Relaxed crystal structures

Pb2ZrTiO6 (I4mm), relaxed in r2SCAN+rVV10:
{"group": "I4mm", "cell": {"a": 5.672, "c": 8.316}, "sites": [["Pb", "4b", 0, 0.5, 0.307], ["Ti", "2a", 0, 0, 0.0296], ["Zr", "2a", 0, 0, 0.5318], ["O", "8c", 0.2426, 0.2426, -0.0054], ["O", "2a", 0, 0, 0.2483], ["O", "2a", 0, 0, 0.7653]]}

ZrSn2O6 (P42/mnm), relaxed in r2SCAN+rVV10:
{"group": "P4_2/mnm", "cell": {"a": 4.789, "c": 9.654}, "sites": [["Zr", "2a", 0, 0, 0], ["Sn", "4e", 0, 0, 0.3335], ["O", "4f", 0.3081, 0.3081, 0], ["O", "8j", 0.3036, 0.3036, 0.3313]]}

SrZrGeO5 (C2/c), relaxed in PBEsol:
{"group": "C2/c", "cell": {"a": 6.969, "b": 9.329, "c": 7.513, "beta": 113.35}, "sites": [["Sr", "4e", 0, 0.1695, 0.25], ["Zr", "4b", 0.5, 0, 0.5], ["Ge", "4e", 0, 0.1818, 0.75], ["O", "4e", 0.5, 0.0758, 0.75], ["O", "8f", 0.1845, 0.0639, 0.9139], ["O", "8f", 0.3976, 0.2105, 0.3858]]}

EuZrSiO5 (C2/c), relaxed in r2SCAN+rVV10:
{"group": "C2/c", "cell": {"a": 6.814, "b": 9.171, "c": 7.382, "beta": 113.28}, "sites": [["Eu", "4e", 0, 0.1632, 0.25], ["Zr", "4b", 0.5, 0, 0.5], ["Si", "4e", 0, 0.1826, 0.75], ["O", "4e", 0.5, 0.0821, 0.75], ["O", "8f", 0.1769, 0.0735, 0.907], ["O", "8f", 0.3987, 0.2143, 0.3736]]}

NaZrO(PO4) (C2/c), relaxed in r2SCAN+rVV10:
{"group": "C2/c", "cell": {"a": 6.858, "b": 8.739, "c": 7.42, "beta": 114.83}, "sites": [["Na", "4e", 0, 0.1669, 0.25], ["Zr", "4b", 0.5, 0, 0.5], ["P", "4e", 0, 0.1763, 0.75], ["O", "4e", 0.5, 0.0823, 0.75], ["O", "8f", 0.1732, 0.0702, 0.8975], ["O", "8f", 0.4062, 0.2223, 0.3647]]}

PbZrSiO5 (C2/c), relaxed in r2SCAN+rVV10:
{"group": "C2/c", "cell": {"a": 6.9, "b": 9.253, "c": 7.484, "beta": 114.15}, "sites": [["Pb", "4e", 0, 0.1719, 0.25], ["Zr", "4b", 0.5, 0, 0.5], ["Si", "4e", 0, 0.1836, 0.75], ["O", "4e", 0.5, 0.0786, 0.75], ["O", "8f", 0.1846, 0.0789, 0.9028], ["O", "8f", 0.4052, 0.2123, 0.3752]]}

NaZrO(AsO4) (C2/c), relaxed in r2SCAN+rVV10:
{"group": "C2/c", "cell": {"a": 6.921, "b": 9.033, "c": 7.48, "beta": 114.02}, "sites": [["Na", "4e", 0, 0.1732, 0.25], ["Zr", "4b", 0.5, 0, 0.5], ["As", "4e", 0, 0.1778, 0.75], ["O", "4e", 0.5, 0.0779, 0.75], ["O", "8f", 0.1787, 0.0642, 0.9131], ["O", "8f", 0.3944, 0.2154, 0.3728]]}

SrZrSiO5 (C2/c), relaxed in r2SCAN:
{"group": "C2/c", "cell": {"a": 6.882, "b": 9.186, "c": 7.451, "beta": 113.4}, "sites": [["Sr", "4e", 0, 0.1652, 0.25], ["Zr", "4b", 0.5, 0, 0.5], ["Si", "4e", 0, 0.183, 0.75], ["O", "4e", 0.5, 0.078, 0.75], ["O", "8f", 0.1792, 0.0737, 0.9018], ["O", "8f", 0.4032, 0.2138, 0.3755]]}
